Relaxed crystal structures

TiN2O6 (P-31c), relaxed in r2SCAN+U+rVV10:
{"group": "P-31c", "cell": {"a": 4.707, "c": 10.487}, "sites": [["Ti", "2c", "1/3", "2/3", 0.25], ["N", "4f", "1/3", "2/3", 0.6649], ["O", "12i", 0.0361, 0.4267, 0.6368]]}

N2O4 (Im-3), relaxed in r2SCAN+U+rVV10:
{"group": "Im-3", "cell": {"a": 7.6}, "sites": [["N", "12d", 0.3821, 0, 0], ["O", "24g", 0.3219, 0.144, 0]]}

TiN2O6 (P-1), relaxed in r2SCAN+U+rVV10:
{"group": "P-1", "cell": {"a": 3.764, "b": 5.977, "c": 20.195, "alpha": 83.97, "beta": 89.94, "gamma": 90}, "sites": [["Ti", "2i", 0.2499, 0.1054, 0.0544], ["Ti", "2i", 0.2499, 0.606, 0.0543], ["O", "2i", 0.7498, 0.1162, 0.0248], ["O", "2i", 0.7497, 0.6161, 0.0249], ["O", "2i", 0.247, 0.3373, 0.1056], ["O", "2i", 0.2495, 0.8376, 0.1058], ["N", "2i", 0.949, 0.4801, 0.2357], ["N", "2i", 0.9659, 0.1763, 0.2482], ["O", "2i", 0.1445, 0.5654, 0.2717], ["O", "2i", 0.7476, 0.5507, 0.1934], ["O", "2i", 0.1628, 0.1114, 0.2918], ["O", "2i", 0.7803, 0.0875, 0.2113], ["N", "2i", 0.4648, 0.729, 0.397], ["N", "2i", 0.4496, 0.4258, 0.415], ["O", "2i", 0.2783, 0.8236, 0.4324], ["O", "2i", 0.6613, 0.7869, 0.3526], ["O", "2i", 0.2529, 0.3654, 0.4593], ["O", "2i", 0.6395, 0.3314, 0.3801]]}

TiN2O6 (P21), relaxed in r2SCAN+U+rVV10:
{"group": "P2_1", "cell": {"a": 3.47, "b": 5.547, "c": 11.183, "beta": 89.53}, "sites": [["Ti", "2a", -0.0041, 0.25, 0.0942], ["O", "2a", 0.0011, 0.0575, -0.0436], ["O", "2a", 0.4958, 0.1742, 0.139], ["O", "2a", 0.0061, 0.0223, 0.3306], ["O", "2a", 0.0156, 0.4017, 0.2881], ["N", "2a", 0.1033, 0.2267, 0.3635], ["O", "2a", 0.2683, 0.2742, 0.4549], ["N", "2a", 0.4512, 0.6822, 0.3011], ["O", "2a", 0.5006, 0.7349, 0.2086]]}

TiN2O6 (P-1), relaxed in r2SCAN+U+rVV10:
{"group": "P-1", "cell": {"a": 3.685, "b": 9.968, "c": 6.875, "alpha": 96.84, "beta": 106.24, "gamma": 100.98}, "sites": [["Ti", "2i", 0.1192, 0.1759, -0.0147], ["O", "2i", 0.5994, 0.1722, 0.0082], ["O", "2i", 0.1121, 0.0232, 0.1893], ["O", "2i", 0.2848, 0.2299, 0.3274], ["N", "2i", 0.2268, 0.1116, 0.3637], ["O", "2i", 0.1957, 0.3868, -0.0099], ["O", "2i", -0.0233, 0.2415, -0.2941], ["N", "2i", 0.074, 0.3716, -0.2082], ["O", "2i", 0.0536, 0.4643, -0.3009]]}

TiO2 (Pmmn), relaxed in r2SCAN+U+rVV10:
{"group": "Pmmn", "origin": 2, "cell": {"a": 3.033, "b": 3.715, "c": 5.837}, "sites": [["Ti", "2a", 0.25, 0.25, 0.1901], ["O", "2b", 0.25, 0.75, 0.0836], ["O", "2b", 0.25, 0.75, 0.6373]]}

TiN2O6 (P-1), relaxed in r2SCAN+U+rVV10:
{"group": "P-1", "cell": {"a": 5.51, "b": 3.743, "c": 46.118, "alpha": 89.05, "beta": 86.29, "gamma": 70.44}, "sites": [["Ti", "2i", 0.1167, -0.0662, 0.0304], ["Ti", "2i", -0.4436, 0.2136, 0.0456], ["Ti", "2i", -0.2153, 0.0835, 0.1081], ["Ti", "2i", 0.2391, 0.356, 0.1208], ["O", "2i", -0.2179, 0.1078, 0.0122], ["O", "2i", 0.4758, -0.2463, 0.0437], ["O", "2i", 0.1942, 0.3953, 0.0324], ["O", "2i", -0.1154, 0.043, 0.064], ["O", "2i", 0.4417, 0.2619, 0.0879], ["O", "2i", 0.1354, -0.0929, 0.1247], ["O", "2i", -0.1342, 0.5436, 0.1084], ["O", "2i", -0.4584, 0.1982, 0.1393], ["N", "2i", 0.0984, 0.4416, 0.2252], ["N", "2i", -0.0537, 0.364, 0.1935], ["O", "2i", 0.2558, 0.5878, 0.2195], ["O", "2i", -0.2109, 0.2171, 0.1986], ["O", "2i", -0.4387, 0.9597, 0.2558], ["O", "2i", 0.0299, 0.4755, 0.1722], ["N", "2i", -0.3382, 0.9031, 0.3084], ["N", "2i", 0.4929, -0.159, 0.2778], ["O", "2i", 0.3374, 0.693, 0.2841], ["O", "2i", -0.1827, 0.0511, 0.302], ["O", "2i", 0.1308, 0.4107, 0.3386], ["O", "2i", 0.0209, 0.3297, 0.2469], ["N", "2i", 0.2309, 0.3543, 0.3912], ["N", "2i", 0.0622, 0.2921, 0.3605], ["O", "2i", 0.3865, 0.5021, 0.3848], ["O", "2i", -0.0934, 0.1443, 0.3669], ["O", "2i", 0.1623, 0.2357, 0.4131], ["O", "2i", 0.5935, -0.2156, 0.3303], ["N", "2i", 0.7999, -0.1945, 0.474], ["N", "2i", 0.6312, -0.2567, 0.4433], ["O", "2i", 0.4756, 0.5956, 0.4496], ["O", "2i", -0.0445, -0.0467, 0.4676], ["O", "2i", 0.2687, 0.3132, 0.5041], ["O", "2i", 0.6997, -0.138, 0.4214]]}

Ti2O3(NO3)2 (C2/m), relaxed in r2SCAN+U+rVV10:
{"group": "C2/m", "cell": {"a": 10.136, "b": 3.797, "c": 9.505, "beta": 104.26}, "sites": [["Ti", "4i", 0.1803, 0, 0.0808], ["O", "2a", 0, 0, 0], ["O", "4i", 0.2872, 0, -0.0648], ["O", "4i", 0.1692, 0, 0.2897], ["O", "4i", 0.369, 0, 0.2506], ["N", "4i", 0.3013, 0, 0.3474], ["O", "4i", 0.3486, 0, 0.4746]]}

Ti2O3(NO3)2 (C2/m), relaxed in r2SCAN+U+rVV10:
{"group": "C2/m", "cell": {"a": 6.361, "b": 13.035, "c": 3.736, "beta": 108.1}, "sites": [["Ti", "4i", 0.2992, 0, 0.6615], ["N", "4g", 0, 0.2968, 0], ["O", "2c", 0, 0, 0.5], ["O", "4g", 0, 0.2045, 0], ["O", "4i", 0.3544, 0, 0.1874], ["O", "8j", 0.1405, 0.3454, 0.2666]]}

TiN2O6 (P-1), relaxed in r2SCAN+U+rVV10:
{"group": "P-1", "cell": {"a": 5.45, "b": 3.791, "c": 50.366, "alpha": 88.55, "beta": 87.44, "gamma": 70.07}, "sites": [["Ti", "2i", 0.3004, 0.302, 0.1263], ["Ti", "2i", -0.3315, 0.631, 0.0973], ["O", "2i", -0.0148, 0.4662, 0.1117], ["O", "2i", 0.5947, 0.166, 0.1002], ["O", "2i", 0.3753, 0.7664, 0.1235], ["O", "2i", 0.1618, 0.3562, 0.1644], ["O", "2i", -0.2011, 0.581, 0.059], ["O", "2i", 0.5785, 0.1562, 0.1579], ["O", "2i", 0.3834, 0.7802, 0.0663], ["N", "2i", 0.3909, 0.2412, 0.1754], ["N", "2i", -0.4324, 0.6972, 0.0485], ["O", "2i", 0.4137, 0.2221, 0.1987], ["O", "2i", -0.4602, 0.7192, 0.0252], ["Ti", "2i", 0.7387, -0.4874, 0.3087], ["Ti", "2i", 0.1071, -0.1568, 0.2796], ["O", "2i", 0.4232, -0.3215, 0.2941], ["O", "2i", 0.0329, 0.3785, 0.2825], ["O", "2i", -0.1867, -0.0208, 0.3058], ["O", "2i", 0.6011, -0.4197, 0.3467], ["O", "2i", 0.2444, -0.2101, 0.2415], ["O", "2i", 0.0176, 0.3727, 0.3402], ["O", "2i", -0.172, -0.0105, 0.2481], ["N", "2i", 0.8304, -0.5241, 0.3576], ["N", "2i", 0.015, -0.0951, 0.2306], ["O", "2i", 0.853, -0.5176, 0.3809], ["O", "2i", -0.0087, -0.0755, 0.2073], ["N", "2i", 0.5051, 0.0818, 0.4378], ["N", "2i", 0.3415, 0.0252, 0.4087], ["O", "2i", 0.6621, 0.2292, 0.4328], ["O", "2i", 0.1868, -0.1272, 0.4134], ["O", "2i", 0.4338, -0.0399, 0.4574], ["O", "2i", 0.4124, 0.1497, 0.3892], ["N", "2i", 0.0863, 0.5297, 0.5142], ["O", "2i", 0.2403, 0.68, 0.5086], ["O", "2i", 0.021, 0.4071, 0.5341], ["N", "2i", -0.0309, 0.0138, 0.0105]]}

TiO(NO3)2 (P21/m), relaxed in r2SCAN+U+rVV10:
{"group": "P2_1/m", "cell": {"a": 7.767, "b": 3.748, "c": 8.606, "beta": 106.13}, "sites": [["Ti", "2e", 0.1508, 0.25, 0.4788], ["N", "2e", 0.1433, 0.25, 0.1833], ["N", "2e", 0.3992, 0.25, 0.7404], ["O", "2e", 0.0014, 0.25, 0.2307], ["O", "2e", 0.1485, 0.25, 0.0469], ["O", "2e", 0.2331, 0.25, 0.7354], ["O", "2e", 0.2862, 0.25, 0.3066], ["O", "2e", 0.4188, 0.25, 0.5947], ["O", "2e", 0.5206, 0.25, 0.8598], ["O", "2e", 0.8966, 0.25, 0.5147]]}

TiN2O6 (P1), relaxed in r2SCAN+U+rVV10:
{"group": "P1", "cell": {"a": 19.984, "b": 3.779, "c": 9.756, "alpha": 89.57, "beta": 101.78, "gamma": 90.46}, "sites": [["Ti", "1a", -0.0332, 0, 0.0815], ["O", "1a", 0.0252, 0.0093, -0.0567], ["O", "1a", -0.1219, -0.0009, -0.0045], ["O", "1a", -0.0389, 0.0397, 0.2847], ["O", "1a", 0.0619, 0.0123, 0.2403], ["N", "1a", 0.0276, 0.0634, 0.3347], ["O", "1a", 0.0509, 0.1298, 0.4535], ["Ti", "1a", -0.2097, -0.0029, -0.0951], ["O", "1a", -0.2703, -0.0111, 0.0469], ["O", "1a", -0.183, -0.0331, -0.2848], ["O", "1a", -0.2896, -0.0111, -0.2788], ["N", "1a", -0.2461, -0.0474, -0.3568], ["O", "1a", -0.2597, -0.0921, -0.4797], ["Ti", "1a", -0.2811, 0.487, 0.0709], ["O", "1a", -0.2275, 0.4927, -0.0794], ["O", "1a", -0.1798, 0.4911, 0.1961], ["O", "1a", -0.2689, 0.439, 0.2835], ["N", "1a", -0.2023, 0.4403, 0.3093], ["O", "1a", -0.1677, 0.398, 0.4219], ["O", "1a", -0.3644, 0.4843, -0.1008], ["O", "1a", -0.3778, 0.5542, 0.1087], ["N", "1a", -0.4071, 0.5604, -0.0233], ["O", "1a", -0.4654, 0.6327, -0.0651], ["Ti", "1a", 0.0432, 0.5063, -0.0696], ["O", "1a", -0.0159, 0.5054, 0.0672], ["O", "1a", 0.1313, 0.5096, 0.0204], ["O", "1a", 0.0529, 0.5507, -0.271], ["O", "1a", -0.0493, 0.5136, -0.2338], ["N", "1a", -0.0132, 0.5674, -0.3254], ["O", "1a", -0.0347, 0.63, -0.4455], ["Ti", "1a", 0.2187, 0.5112, 0.1136], ["O", "1a", 0.2831, 0.5164, -0.0214], ["O", "1a", 0.1965, 0.5041, 0.3073], ["O", "1a", 0.3019, 0.5049, 0.291], ["N", "1a", 0.2607, 0.4991, 0.3748], ["O", "1a", 0.277, 0.4898, 0.4988], ["Ti", "1a", 0.2944, 0.0158, -0.0433], ["O", "1a", 0.2357, 0.0115, 0.0981], ["O", "1a", 0.1958, 0.017, -0.1773], ["O", "1a", 0.2879, -0.0017, -0.2558], ["N", "1a", 0.2213, -0.0034, -0.2881], ["O", "1a", 0.1889, -0.0222, -0.4037], ["O", "1a", 0.3722, 0.0187, 0.1389], ["O", "1a", 0.3943, 0.06, -0.0656], ["N", "1a", 0.4194, 0.0665, 0.0687], ["O", "1a", 0.4779, 0.1141, 0.1186], ["N", "1a", 0.4987, -0.0175, 0.6348], ["N", "1a", 0.4381, -0.1484, 0.4797], ["O", "1a", 0.4751, 0.1905, 0.7022], ["O", "1a", 0.4604, -0.3563, 0.4102], ["O", "1a", 0.5525, -0.1572, 0.6471], ["O", "1a", 0.3851, -0.0041, 0.4714], ["N", "1a", 0.6181, 0.372, 0.4594], ["N", "1a", 0.5907, 0.195, 0.3786]]}

TiN2O6 (P1), relaxed in r2SCAN+U+rVV10:
{"group": "P1", "cell": {"a": 5.234, "b": 7.339, "c": 16.314, "alpha": 91.14, "beta": 88.57, "gamma": 70.6}, "sites": [["Ti", "1a", 0.308, -0.082, 0.0417], ["Ti", "1a", 0.3836, 0.4136, 0.0546], ["Ti", "1a", -0.3205, 0.0749, -0.0588], ["Ti", "1a", -0.2458, 0.5715, -0.045], ["O", "1a", 0.0195, -0.021, -0.0232], ["O", "1a", 0.0457, 0.5114, 0.018], ["O", "1a", 0.5818, -0.1535, -0.0518], ["O", "1a", 0.6471, 0.3466, -0.0367], ["O", "1a", 0.421, 0.1418, 0.0338], ["O", "1a", 0.4811, 0.6428, 0.0483], ["O", "1a", 0.0305, -0.132, 0.1296], ["O", "1a", 0.3037, 0.4035, 0.1756], ["O", "1a", -0.2707, 0.0857, -0.181], ["O", "1a", 0.0239, 0.6275, -0.1358], ["O", "1a", 0.3528, -0.0323, 0.1645], ["O", "1a", 0.7229, 0.2976, 0.1359], ["O", "1a", 0.3211, 0.2043, -0.1319], ["O", "1a", 0.6993, 0.5279, -0.1684], ["N", "1a", 0.1515, -0.0853, 0.1903], ["N", "1a", 0.555, 0.3171, 0.1961], ["N", "1a", -0.5257, 0.1833, -0.1959], ["N", "1a", -0.1092, 0.5895, -0.195], ["O", "1a", 0.0883, -0.0871, 0.2603], ["O", "1a", 0.6133, 0.2634, 0.2634], ["O", "1a", -0.5972, 0.2432, -0.2612], ["O", "1a", -0.0653, 0.6084, -0.2655], ["Ti", "1a", 0.0404, 0.4666, 0.459], ["O", "1a", 0.2605, 0.6502, 0.4875], ["O", "1a", 0.4376, 0.285, 0.4313], ["O", "1a", -0.1682, 0.74, 0.5071], ["O", "1a", 0.0968, 0.1987, 0.4055], ["N", "1a", 0.047, 0.7901, 0.5099], ["N", "1a", 0.3598, 0.1483, 0.4038], ["O", "1a", 0.0438, 0.947, 0.5306], ["O", "1a", 0.5068, -0.0056, 0.3799], ["O", "1a", -0.2426, 0.3994, 0.5337], ["O", "1a", -0.2955, 0.5354, 0.3832], ["O", "1a", 0.1593, 0.3555, 0.5719], ["O", "1a", 0.0764, 0.57, 0.3439], ["N", "1a", -0.0736, 0.337, 0.5908], ["N", "1a", -0.1672, 0.5825, 0.3241], ["O", "1a", -0.1211, 0.2698, 0.6523], ["O", "1a", -0.2576, 0.6306, 0.2586], ["N", "1a", 0.3334, 0.7816, 0.6748], ["N", "1a", 0.3467, 0.8602, 0.7313]]}

Ti2O3(NO3)2 (P-1), relaxed in r2SCAN+U+rVV10:
{"group": "P-1", "cell": {"a": 5.157, "b": 7.353, "c": 9.79, "alpha": 106.47, "beta": 88.67, "gamma": 71.52}, "sites": [["Ti", "2i", 0.2619, -0.3005, 0.0704], ["Ti", "2i", 0.333, 0.204, 0.1035], ["O", "2i", -0.006, 0.2727, 0.0516], ["O", "2i", 0.3847, -0.0806, 0.0648], ["O", "2i", 0.4229, 0.4323, 0.0851], ["O", "2i", -0.0778, -0.2936, 0.2048], ["O", "2i", 0.2246, 0.3244, 0.3192], ["O", "2i", 0.2278, -0.1683, 0.2884], ["O", "2i", 0.6522, 0.1556, 0.2452], ["N", "2i", 0.0056, -0.204, 0.319], ["N", "2i", 0.4735, 0.2617, 0.355], ["O", "2i", -0.106, -0.1577, 0.4369], ["O", "2i", 0.5222, 0.3011, 0.4755]]}

TiN2O6 (P-1), relaxed in r2SCAN+U+rVV10:
{"group": "P-1", "cell": {"a": 4.779, "b": 4.819, "c": 20.111, "alpha": 95.2, "beta": 95.74, "gamma": 102.75}, "sites": [["Ti", "2i", 0.0289, 0.2771, 0.055], ["Ti", "2i", 0.4704, 0.2223, 0.9447], ["N", "2i", 0.0552, 0.6411, 0.5831], ["N", "2i", 0.1919, 0.6878, 0.4059], ["N", "2i", 0.339, 0.2684, 0.2398], ["N", "2i", 0.3914, 0.3989, 0.7503], ["O", "2i", 0.0345, 0.239, 0.4605], ["O", "2i", 0.0936, 0.8106, 0.3644], ["O", "2i", 0.1672, 0.2659, 0.2786], ["O", "2i", 0.1894, 0.9497, 0.8933], ["O", "2i", 0.2057, 0.3999, 0.7852], ["O", "2i", 0.2376, 0.4884, 0.9749], ["O", "2i", 0.2726, 0.6904, 0.6208], ["O", "2i", 0.2643, 0.0132, 0.025], ["O", "2i", 0.3041, 0.5545, 0.107], ["O", "2i", 0.3703, 0.1002, 0.1959], ["O", "2i", 0.4121, 0.7318, 0.4422], ["O", "2i", 0.4428, 0.2278, 0.7101]]}
